Relaxed structures: amorphous Sb39Ge8Te53

A learned potential made each cell by melting and quenching, and DFT then relaxed it at 0 K.

A cell of the glass, with its volume free (Ge8Sb38Te52), relaxed in r2SCAN+rVV10:
98
Lattice="15.0799 0 0 0 15.0799 0 0 0 15.0799" pbc="T T T"
Sb 7.548 10.13 0.144
Te 12.061 3.577 0.207
Te 0.289 9.167 0.487
Te 4.736 9.678 0.521
Te 10.1 14.032 0.453
Te 5.863 12.907 0.826
Sb 4.394 2.235 0.883
Sb 7.621 0.096 1.16
Sb 9.4 3.244 1.205
Te 10.91 7.549 1.234
Te 12.649 11.254 1.586
Sb 4.89 7.095 1.664
Te 0.362 3.567 1.825
Te 3.014 15.027 1.947
Sb 0.264 0.79 2.179
Sb 3.004 4.057 2.594
Ge 10.036 5.471 2.625
Te 2.267 7.617 2.807
Te 6.277 3.029 2.882
Te 8.262 10.065 2.962
Sb 10.682 12.852 2.95
Sb 11.648 9.195 3.399
Te 0.677 12.526 3.354
Sb 6.277 11.999 3.523
Te 14.062 7.734 3.747
Te 12.302 0.018 3.813
Sb 3.289 10.014 3.948
Te 7.839 14.39 3.937
Sb 12.003 4.262 4.044
Sb 7.949 6.337 4.057
Sb 10.028 2.165 4.441
Sb 4.95 0.665 4.688
Ge 0.691 1.153 4.824
Te 2.827 2.65 5.153
Sb 14.32 10.954 5.314
Ge 1.402 13.929 5.479
Te 5.088 8.472 5.564
Te 9.809 7.736 5.701
Te 8.142 4.121 5.758
Ge 13.498 6.729 6.119
Te 3.864 13.445 6.13
Te 0.434 4.993 6.321
Te 1.716 9.947 6.253
Te 14.094 2.402 6.464
Sb 11.123 5.368 6.561
Sb 2.964 6.757 6.574
Te 10.881 12.277 6.678
Sb 12.412 14.73 6.761
Te 6.272 1.399 7.181
Te 10.325 1.699 7.215
Sb 8.568 13.896 7.28
Te 4.596 4.662 7.434
Te 14.916 12.916 7.369
Te 6.916 11.545 7.523
Te 13.844 8.761 7.8
Te 2.066 1.245 8.733
Te 8.08 5.63 8.998
Ge 4.565 0.781 9.098
Sb 2.242 8.064 9.081
Sb 11.465 8.095 9.177
Te 5.021 8.403 9.331
Sb 7.972 9.824 9.542
Ge 5.52 5.409 9.808
Te 3.058 12.12 9.927
Sb 10.676 10.81 10.043
Te 11.77 14.91 9.987
Sb 8.38 1.937 10.224
Sb 5.463 13.577 10.233
Sb 8.973 14.061 10.191
Sb 14.111 5.117 10.32
Te 13.417 12.73 10.66
Te 5.634 2.589 10.782
Te 11.34 4.075 10.795
Te 2.077 5.805 10.789
Sb 0.658 0.57 11.327
Te 8.671 7.134 11.284
Te 14.992 9.421 11.366
Sb 12.854 7.496 11.671
Te 6.933 10.891 11.99
Ge 2.315 13.581 11.989
Sb 4.697 9.126 12.085
Sb 6.027 6.567 12.735
Te 10.773 10.106 12.779
Te 4.607 14.579 12.786
Te 2.088 2.478 12.865
Sb 14.708 3.846 12.863
Te 9.01 1.426 12.953
Sb 10.443 5.494 13.042
Sb 12.532 1.797 13.107
Sb 1.765 7.607 13.192
Sb 12.515 12.434 13.412
Ge 14.649 10.789 13.619
Sb 8.085 3.952 13.826
Te 1.799 12.066 14.042
Te 14.365 14.937 14.092
Te 14.718 6.333 14.489
Te 3.744 5.649 14.605
Te 7.729 7.201 14.95

A cell of the glass, with its volume free (Ge8Sb38Te52), relaxed in r2SCAN+rVV10:
98
Lattice="14.944 0 0 0 14.944 0 0 0 14.944" pbc="T T T"
Sb 7.798 2.122 0.056
Te 3.036 11.624 0.064
Sb 6.836 7.664 0.235
Sb 2.032 4.865 0.829
Te 13.989 2.218 1.01
Te 10.745 14.841 1.072
Te 14.452 6.21 1.186
Te 0.049 13.171 1.193
Sb 13.264 10.913 1.326
Te 11.111 8.218 1.391
Te 5.195 2.375 1.518
Ge 2.459 8.984 1.484
Sb 5.192 12.116 1.862
Ge 9.36 12.059 2.028
Te 8.948 4.101 2.303
Ge 8.626 7.967 2.327
Sb 6.198 4.845 2.372
Sb 1.531 2.504 2.479
Ge 12.915 4.197 2.585
Sb 13.125 14.825 2.683
Te 2.9 6.447 3.055
Te 4.56 9.603 3.106
Te 0.375 9.876 3.178
Te 7.707 13.843 3.286
Te 3.42 13.882 3.332
Te 8.113 10.122 3.675
Te 11.515 12.196 3.749
Sb 0.139 7.002 3.918
Te 11.119 1.864 4.061
Sb 11.738 7.333 4.069
Sb 9.097 6.178 4.304
Ge 5.259 0.68 4.454
Te 14.894 3.901 4.493
Te 0.509 0.164 5.061
Te 3.622 2.799 5.193
Sb 9.773 14.46 5.156
Sb 6.038 4.244 5.307
Sb 10.478 9.629 5.526
Sb 4.829 11.876 5.652
Te 5.26 6.916 5.777
Sb 14.367 12.485 5.903
Sb 13.249 1.548 6.282
Te 7.974 1.409 6.458
Te 2.433 10.587 6.527
Te 12.281 5.128 6.723
Sb 8.628 12.011 7.035
Te 4.639 14.392 7.048
Te 8.901 7.748 7.144
Te 12.315 13.936 7.199
Te 12.85 9.96 7.339
Sb 14.939 7.993 7.397
Sb 9.724 4.398 7.709
Te 6.308 10.558 7.708
Te 2.285 5.323 7.821
Sb 1.226 12.648 8.131
Sb 4.164 7.384 8.341
Sb 7.224 14.332 8.307
Te 10.625 1.773 8.632
Te 0.095 2.33 8.697
Te 6.42 3.828 8.862
Te 13.256 6.384 9.04
Sb 10.17 11.58 9.436
Sb 4.004 2.127 9.534
Sb 1.659 9.216 9.613
Sb 9.859 8.679 9.729
Sb 14.46 11.136 9.973
Sb 0.844 4.901 10.22
Te 10.117 5.324 10.357
Sb 12.797 2.216 10.473
Sb 5.604 6.039 10.484
Te 7.188 8.489 10.729
Te 12.713 14.353 10.651
Te 2.007 14.841 10.724
Te 4.296 11.216 11.028
Te 5.83 0.73 11.176
Te 8.162 12.41 11.199
Sb 8.748 3.005 11.287
Te 3.185 3.779 11.752
Te 1.441 7.382 11.76
Ge 12.745 8.526 12.02
Ge 9.523 14.344 12.447
Sb 0.709 11.954 12.477
Sb 4.08 13.867 12.479
Sb 1.119 1.764 12.722
Te 12.991 5.963 12.902
Te 10.381 9.295 13.038
Te 6.862 4.184 13.158
Sb 8.791 6.785 13.166
Sb 13.872 14.159 13.234
Ge 4.638 10.213 13.411
Te 10.589 2.661 13.461
Te 4.131 7.654 13.498
Te 14.525 9.716 13.871
Te 11.402 12.868 14.147
Te 7.385 14.369 14.164
Te 7.087 10.414 14.429
Te 2.485 0.616 14.811
Sb 10.865 5.341 14.777

A cell of the glass, with its volume free (Ge8Sb40Te54), relaxed in r2SCAN+rVV10:
102
Lattice="15.1986 0 0 0 15.1986 0 0 0 15.1986" pbc="T T T"
Te 0.821 14.379 0.051
Te 4.959 12.497 0.343
Sb 9.41 7.333 0.417
Te 3.906 1.634 0.746
Sb 13.751 5.599 0.751
Sb 1.313 2.821 0.968
Sb 9.403 13.784 1.099
Te 12.268 11.819 1.203
Te 8.55 10.093 1.269
Te 1.16 10.05 1.401
Te 9.334 3.355 1.634
Sb 6.818 15.047 1.569
Te 12.817 1.014 1.7
Te 5.123 7.659 2.038
Sb 7.542 5.823 2.261
Te 12.662 7.751 2.409
Te 2.281 5.02 2.533
Sb 14.603 11.882 2.772
Sb 12.111 3.374 3.046
Te 4.604 11.396 2.973
Te 7.742 1.826 3.436
Sb 4.652 3.603 3.429
Sb 6.811 9.376 3.431
Te 2.719 15.012 3.449
Ge 13.849 9.601 4.036
Te 9.163 7.377 4.087
Ge 10.532 15.082 4.069
Te 14.846 2.62 4.163
Sb 6.053 13.503 4.211
Sb 14.95 5.93 4.671
Sb 8.39 11.911 4.773
Te 12.95 13.95 4.853
Te 5.186 5.836 5.182
Te 11.505 10.214 5.199
Sb 2.945 2.011 5.266
Te 10.865 2.291 5.366
Sb 1.927 13.119 5.414
Te 0.437 8.592 5.574
Te 12.459 5.636 6.132
Te 4.682 10.08 6.101
Te 9.038 14.267 6.246
Sb 13.559 1.591 6.459
Sb 4.54 13.09 6.739
Sb 8.265 7.656 6.793
Te 5.045 0.922 6.862
Te 1.24 5.051 6.941
Sb 0.988 0.009 7.131
Sb 7.308 10.428 7.112
Sb 11.728 12.739 7.145
Sb 11.035 8.466 7.477
Ge 14.081 4.104 7.629
Te 8.221 3.117 7.705
Te 4.69 4.909 7.752
Te 14.211 11.472 8.059
Sb 3.683 7.833 8.323
Ge 7.123 5.39 8.898
Ge 14.68 13.886 8.941
Sb 3.186 15.157 9.027
Te 12.299 14.941 9.072
Sb 11.028 4.019 9.189
Te 10.007 10.469 9.234
Sb 8.669 0.867 9.31
Te 2.372 10.439 9.338
Te 6.86 13.063 9.555
Te 6.076 8.364 9.666
Te 2.209 2.431 9.919
Te 13.679 8.136 9.949
Te 13.733 4.373 10.22
Te 2.334 6.266 10.437
Te 9.886 6.242 10.622
Sb 6.158 0.275 10.806
Sb 12.439 10.623 10.758
Te 1.201 13.599 10.96
Te 6.154 4.042 11.074
Sb 4.946 11.182 11.06
Te 10.242 2.237 11.257
Sb 1.048 8.931 11.387
Te 10.56 13.428 11.9
Sb 4.658 6.647 12.07
Ge 12.59 6.782 12.183
Te 13.733 1.32 12.42
Sb 3.069 1.832 12.546
Sb 8.592 4.559 12.519
Te 4.1 13.511 12.55
Te 7.544 11.113 12.688
Ge 0.875 0.278 12.834
Te 14.834 11.24 12.879
Te 11.302 9.162 13.11
Te 3.556 9.262 13.186
Te 7.424 0.536 13.403
Sb 1.423 4.003 13.466
Te 7.529 7.26 13.487
Ge 8.615 13.38 13.691
Sb 12.65 14.169 13.725
Te 14.995 7.065 13.867
Sb 2.09 11.835 14.481
Te 11.362 4.909 14.606
Sb 3.467 5.679 14.572
Sb 6.102 9.816 14.811
Te 5.505 3.766 14.944
Sb 13.595 9.59 14.93
Sb 10.763 0.816 14.996

A cell of the glass, with its volume free (Ge8Sb38Te52), relaxed in r2SCAN+rVV10:
98
Lattice="14.9405 0 0 0 14.9405 0 0 0 14.9405" pbc="T T T"
Te 0.831 10.302 0.235
Te 12.956 3.299 0.275
Ge 10.34 2.98 0.586
Sb 4.213 1.089 0.693
Ge 4.947 12.462 0.787
Sb 4.774 4.851 0.875
Te 14.925 14.383 0.983
Te 7.036 6.71 1.064
Te 11.707 11.233 1.227
Te 10.111 0.529 1.519
Te 2.304 2.918 1.671
Te 7.578 12.853 1.766
Te 4.496 10.04 1.943
Te 6.33 2.496 2.04
Sb 13.092 6.582 2.062
Sb 14.266 11.905 2.19
Ge 14.088 2.15 2.542
Te 9.452 4.318 2.748
Te 3.658 13.865 2.776
Sb 7.176 10.213 2.935
Sb 10.398 7.076 3.088
Ge 11.891 1.152 3.342
Te 3.989 6.128 3.449
Te 14.716 8.482 3.396
Sb 6.227 14.152 4.102
Te 13.832 4.25 4.43
Te 10.462 10.224 4.39
Sb 4.704 3.48 4.52
Te 12.527 13.809 4.475
Te 0.897 0.692 4.605
Sb 9.799 12.971 4.734
Te 6.927 7.571 4.859
Sb 1.346 6.695 5.033
Sb 10.859 2.779 5.248
Te 6.336 11.566 5.319
Sb 7.276 4.634 5.572
Te 3.147 8.76 5.724
Te 8.372 1.346 5.782
Te 10.815 6.774 6.055
Sb 12.93 8.929 6.099
Te 0.006 11.38 6.244
Sb 2.506 13.762 6.3
Te 4.715 0.636 6.546
Sb 14.921 2.559 6.472
Sb 8.859 8.837 6.565
Te 2.681 4.282 6.688
Te 12.305 1.248 7.334
Sb 5.536 6.031 7.402
Te 9.81 12.765 7.527
Te 14.591 7.105 7.675
Sb 1.718 9.702 7.958
Te 3.967 11.572 8.165
Sb 9.198 0.639 8.428
Te 11.719 9.977 8.548
Sb 13.603 12.456 8.522
Sb 6.818 13.788 8.543
Te 1.076 14.614 8.608
Sb 11.97 3.793 8.715
Sb 3.283 2.49 8.815
Te 7.66 7.219 8.86
Te 9.191 3.704 9.061
Te 5.627 3.982 9.525
Te 3.415 7.633 9.793
Ge 13.378 8.312 9.949
Ge 2.917 13.031 10.167
Te 11.181 6.722 10.294
Ge 5.947 8.784 10.397
Te 1.529 4.227 10.491
Te 7.965 12.042 10.497
Te 5.002 14.854 10.593
Te 0.068 11.093 10.683
Te 11.453 13.95 10.852
Sb 13.015 2.801 11.181
Ge 4.12 5.392 11.552
Sb 8.15 1.957 11.665
Sb 0.624 13.597 11.961
Sb 1.988 8.686 12.057
Te 6.58 6.787 12.18
Te 11.727 10.252 12.17
Sb 9.34 8.701 12.318
Sb 10.883 1.293 12.388
Te 3.818 10.815 12.401
Sb 11.941 5.09 12.583
Sb 6.282 12.935 12.556
Te 14.301 6.692 12.753
Sb 1.607 2.724 12.895
Te 4.431 2.952 13.097
Sb 13.269 14.406 13.497
Te 8.74 3.979 13.584
Sb 11.005 12.593 13.609
Te 7.55 0.137 13.904
Te 7.898 10.526 14.134
Te 2.968 6.846 14.247
Sb 2.201 12.541 14.183
Sb 5.702 8.59 14.372
Sb 0.812 4.941 14.663
Te 10.316 7.333 14.681
Sb 12.831 8.661 14.781

A cell of the glass, with its volume free (Ge8Sb40Te54), relaxed in r2SCAN+rVV10:
102
Lattice="15.2389 0 0 0 15.2389 0 0 0 15.2389" pbc="T T T"
Sb 12.94 10.424 0.092
Te 13.183 13.731 0.223
Te 7.823 10.797 0.257
Te 4.093 1.695 0.644
Sb 7.774 4.186 0.834
Sb 1.115 8.335 0.845
Te 12.307 2.204 1.08
Te 6.322 6.642 1.411
Sb 11.357 5.175 1.559
Ge 14.469 0.33 1.945
Te 1.662 13.847 1.934
Sb 2.767 4.354 1.979
Te 10.5 8.038 1.969
Te 3.177 9.788 2.198
Sb 6.396 2.093 2.251
Sb 7.356 10.323 3.248
Te 5.654 13.645 3.163
Sb 3.104 0.664 3.295
Te 9.369 4.186 3.334
Te 14.137 9.512 3.31
Te 0.987 2.654 3.365
Te 9.307 0.396 3.517
Te 13.356 5.389 3.475
Sb 8.147 7.49 3.502
Sb 5.174 4.281 3.648
Te 10.072 11.115 3.608
Te 1.842 6.276 4.091
Ge 3.832 8.1 4.202
Sb 11.678 1.736 4.28
Ge 12.285 7.748 4.258
Te 13.247 14.635 4.252
Sb 0.956 12.759 4.489
Sb 3.753 11.804 4.829
Sb 9.816 13.448 5.184
Ge 7.125 13.255 5.284
Te 4.101 2.867 5.879
Sb 5.946 6.556 5.945
Ge 14.984 9.764 5.878
Te 1.737 15.06 5.958
Te 6.596 10.76 6.075
Te 2.577 9.396 6.239
Te 9.776 7.773 6.448
Sb 3.252 5.435 6.53
Sb 10.283 4.749 6.632
Te 14.26 7.25 6.677
Te 14.37 3.268 6.961
Te 6.107 15.001 6.985
Te 10.563 1.67 7.119
Te 12.318 11.014 7.147
Te 7.521 4.327 7.219
Sb 3.746 13.458 7.3
Sb 9.502 11.067 7.854
Te 0.663 11.954 8.328
Sb 5.553 8.134 8.355
Sb 12.128 8.119 8.406
Te 13.739 14.778 8.388
Sb 1.484 3.498 8.539
Sb 12.679 2.224 8.932
Sb 8.24 7.094 8.923
Sb 0.961 9 9.115
Te 11.343 5.333 9.254
Te 9.855 13.451 9.306
Te 5.872 11.674 9.512
Sb 13.382 11.885 9.713
Sb 1.013 14.678 9.677
Te 4.535 3.454 9.983
Sb 1.48 6.115 9.982
Te 9.541 9.39 10.137
Sb 7.155 14.129 10.092
Sb 4.327 6.388 10.377
Te 13.898 9.111 10.79
Te 0.481 2.242 10.942
Te 9.032 3.468 11.217
Te 2.821 9.238 11.178
Sb 3.54 12.104 11.152
Te 10.872 0.162 12.02
Sb 7.364 6.054 11.974
Te 0.348 13.243 12.047
Te 4.482 14.904 12.16
Sb 6.715 2.079 12.313
Te 6.275 8.74 12.339
Sb 2.89 3.02 12.383
Sb 11.815 6.704 12.546
Te 7.859 12.554 12.48
Te 12.862 4.019 12.735
Sb 1.212 5.413 12.809
Te 11.611 11.248 12.884
Ge 8.789 9.599 13.15
Sb 14.014 0.046 13.262
Sb 10.388 2.494 13.627
Te 5.669 4.399 13.736
Te 3.996 11.455 13.924
Te 9.315 6.828 13.989
Sb 10.198 13.488 14.065
Te 3.005 7.058 14.239
Sb 5.891 13.657 14.271
Te 7.936 0.906 14.649
Te 0.727 1.689 14.644
Te 13.305 7.533 14.808
Te 0.436 10.785 14.79
Ge 5.57 9.299 14.912
Ge 14.28 3.782 15.222
